Relaxed surfaces of BeCu5Hg2Ge2Te10 (I-42m)

Miller indices refer to the conventional cell with roughly a = 6.1 Å, c = 59.9 Å. A slab's termination, or an adsorbate's site, needn't be the most stable one. Unless it was free, the lattice is the bulk crystal's, which may come from another functional.

A (001) slab with H added as an adsorbate (2 Be, 10 Cu, 4 Ge, 1 H, 4 Hg and 20 Te atoms), relaxed in RPBE with the first 35 atoms held:
41
Lattice="6.2139 0 0 0 6.2139 0 0 0 44.928" pbc="T T F"
Cu 0 3.107 7.074
Te 4.355 1.535 7.27
Te 1.859 4.679 7.27
Hg 0 0 8.903
Ge 3.107 3.107 9.055
Te 1.608 1.63 10.734
Te 4.606 4.584 10.734
Cu 3.107 0 12.126
Cu 0 3.107 12.165
Te 4.745 1.459 13.555
Te 1.468 4.755 13.555
Ge 0 0 15.301
Hg 3.107 3.107 15.282
Te 1.483 1.484 17.016
Te 4.731 4.73 17.016
Cu 3.107 0 18.449
Cu 0 3.107 18.451
Te 4.646 1.568 19.899
Te 1.568 4.646 19.899
Be 0 0 21.214
Be 3.107 3.107 21.214
Te 1.568 1.568 22.529
Te 4.646 4.646 22.529
Cu 3.107 0 23.979
Cu 0 3.107 23.977
Te 4.731 1.484 25.412
Te 1.483 4.73 25.412
Ge 0 0 27.126
Hg 3.107 3.107 27.146
Te 1.468 1.459 28.873
Te 4.745 4.755 28.873
Cu 3.107 0 30.302
Cu 0 3.107 30.263
Te 4.606 1.63 31.694
Te 1.608 4.584 31.694
H 0.615 5.583 32.658
Ge 3.098 3.15 33.599
Hg 5.674 0.578 34.166
Te 1.73 1.656 35.516
Te 4.206 4.801 35.562
Cu 6.126 3.29 35.652

A (001) slab with H added as an adsorbate (2 Be, 10 Cu, 4 Ge, 1 H, 4 Hg and 20 Te atoms), relaxed in RPBE with the first 35 atoms held:
41
Lattice="6.2139 0 0 0 6.2139 0 0 0 44.928" pbc="T T F"
Cu 0 3.107 7.074
Te 4.355 1.535 7.27
Te 1.859 4.679 7.27
Hg 0 0 8.903
Ge 3.107 3.107 9.055
Te 1.608 1.63 10.734
Te 4.606 4.584 10.734
Cu 3.107 0 12.126
Cu 0 3.107 12.165
Te 4.745 1.459 13.555
Te 1.468 4.755 13.555
Ge 0 0 15.301
Hg 3.107 3.107 15.282
Te 1.483 1.484 17.016
Te 4.731 4.73 17.016
Cu 3.107 0 18.449
Cu 0 3.107 18.451
Te 4.646 1.568 19.899
Te 1.568 4.646 19.899
Be 0 0 21.214
Be 3.107 3.107 21.214
Te 1.568 1.568 22.529
Te 4.646 4.646 22.529
Cu 3.107 0 23.979
Cu 0 3.107 23.977
Te 4.731 1.484 25.412
Te 1.483 4.73 25.412
Ge 0 0 27.126
Hg 3.107 3.107 27.146
Te 1.468 1.459 28.873
Te 4.745 4.755 28.873
Cu 3.107 0 30.302
Cu 0 3.107 30.263
Te 4.606 1.63 31.694
Te 1.608 4.584 31.694
Ge 3.432 3.424 33.393
Hg 0.132 0.164 33.532
Te 2.08 1.749 35.031
Cu 0.502 3.521 35.686
Te 5.07 5.348 36.043
H 0.451 4.968 36.719

A (001) slab with H added as an adsorbate (2 Be, 10 Cu, 4 Ge, 1 H, 4 Hg and 20 Te atoms), relaxed in RPBE with the first 35 atoms held:
41
Lattice="6.2139 0 0 0 6.2139 0 0 0 44.928" pbc="T T F"
Cu 0 3.107 7.074
Te 4.355 1.535 7.27
Te 1.859 4.679 7.27
Hg 0 0 8.903
Ge 3.107 3.107 9.055
Te 1.608 1.63 10.734
Te 4.606 4.584 10.734
Cu 3.107 0 12.126
Cu 0 3.107 12.165
Te 4.745 1.459 13.555
Te 1.468 4.755 13.555
Ge 0 0 15.301
Hg 3.107 3.107 15.282
Te 1.483 1.484 17.016
Te 4.731 4.73 17.016
Cu 3.107 0 18.449
Cu 0 3.107 18.451
Te 4.646 1.568 19.899
Te 1.568 4.646 19.899
Be 0 0 21.214
Be 3.107 3.107 21.214
Te 1.568 1.568 22.529
Te 4.646 4.646 22.529
Cu 3.107 0 23.979
Cu 0 3.107 23.977
Te 4.731 1.484 25.412
Te 1.483 4.73 25.412
Ge 0 0 27.126
Hg 3.107 3.107 27.146
Te 1.468 1.459 28.873
Te 4.745 4.755 28.873
Cu 3.107 0 30.302
Cu 0 3.107 30.263
Te 4.606 1.63 31.694
Te 1.608 4.584 31.694
H 2.981 1.558 30.837
Ge 3.043 3.11 33.529
Hg 0.098 5.922 33.721
Te 1.696 1.519 35.32
Te 4.268 4.752 35.348
Cu 6.07 3.11 35.478

A (001) slab with CO added as an adsorbate (2 Be, 1 C, 10 Cu, 4 Ge, 4 Hg, 1 O and 20 Te atoms), relaxed in RPBE with the first 35 atoms held:
42
Lattice="6.2139 0 0 0 6.2139 0 0 0 44.928" pbc="T T F"
Cu 0 3.107 7.074
Te 4.355 1.535 7.27
Te 1.859 4.679 7.27
Hg 0 0 8.903
Ge 3.107 3.107 9.055
Te 1.608 1.63 10.734
Te 4.606 4.584 10.734
Cu 3.107 0 12.126
Cu 0 3.107 12.165
Te 4.745 1.459 13.555
Te 1.468 4.755 13.555
Ge 0 0 15.301
Hg 3.107 3.107 15.282
Te 1.483 1.484 17.016
Te 4.731 4.73 17.016
Cu 3.107 0 18.449
Cu 0 3.107 18.451
Te 4.646 1.568 19.899
Te 1.568 4.646 19.899
Be 0 0 21.214
Be 3.107 3.107 21.214
Te 1.568 1.568 22.529
Te 4.646 4.646 22.529
Cu 3.107 0 23.979
Cu 0 3.107 23.977
Te 4.731 1.484 25.412
Te 1.483 4.73 25.412
Ge 0 0 27.126
Hg 3.107 3.107 27.146
Te 1.468 1.459 28.873
Te 4.745 4.755 28.873
Cu 3.107 0 30.302
Cu 0 3.107 30.263
Te 4.606 1.63 31.694
Te 1.608 4.584 31.694
Ge 3.119 3.109 33.361
Hg 0.004 0.023 33.522
Te 1.751 1.646 35.13
Te 4.402 4.643 35.133
Cu 0.301 3.557 36.07
C 0.878 4.272 37.685
O 1.238 4.686 38.696

A (001) slab (2 Be, 10 Cu, 4 Ge, 4 Hg and 20 Te atoms), relaxed in RPBE with the first 35 atoms held:
40
Lattice="6.2139 0 0 0 6.2139 0 0 0 44.928" pbc="T T F"
Cu 0 3.107 7.074
Te 4.355 1.535 7.27
Te 1.859 4.679 7.27
Hg 0 0 8.903
Ge 3.107 3.107 9.055
Te 1.608 1.63 10.734
Te 4.606 4.584 10.734
Cu 3.107 0 12.126
Cu 0 3.107 12.165
Te 4.745 1.459 13.555
Te 1.468 4.755 13.555
Ge 0 0 15.301
Hg 3.107 3.107 15.282
Te 1.483 1.484 17.016
Te 4.731 4.73 17.016
Cu 3.107 0 18.449
Cu 0 3.107 18.451
Te 4.646 1.568 19.899
Te 1.568 4.646 19.899
Be 0 0 21.214
Be 3.107 3.107 21.214
Te 1.568 1.568 22.529
Te 4.646 4.646 22.529
Cu 3.107 0 23.979
Cu 0 3.107 23.977
Te 4.731 1.484 25.412
Te 1.483 4.73 25.412
Ge 0 0 27.126
Hg 3.107 3.107 27.146
Te 1.468 1.459 28.873
Te 4.745 4.755 28.873
Cu 3.107 0 30.302
Cu 0 3.107 30.263
Te 4.606 1.63 31.694
Te 1.608 4.584 31.694
Ge 3.103 3.102 33.373
Hg 6.198 6.206 33.524
Te 1.867 1.518 35.153
Te 4.36 4.662 35.164
Cu 6.204 3.068 35.357
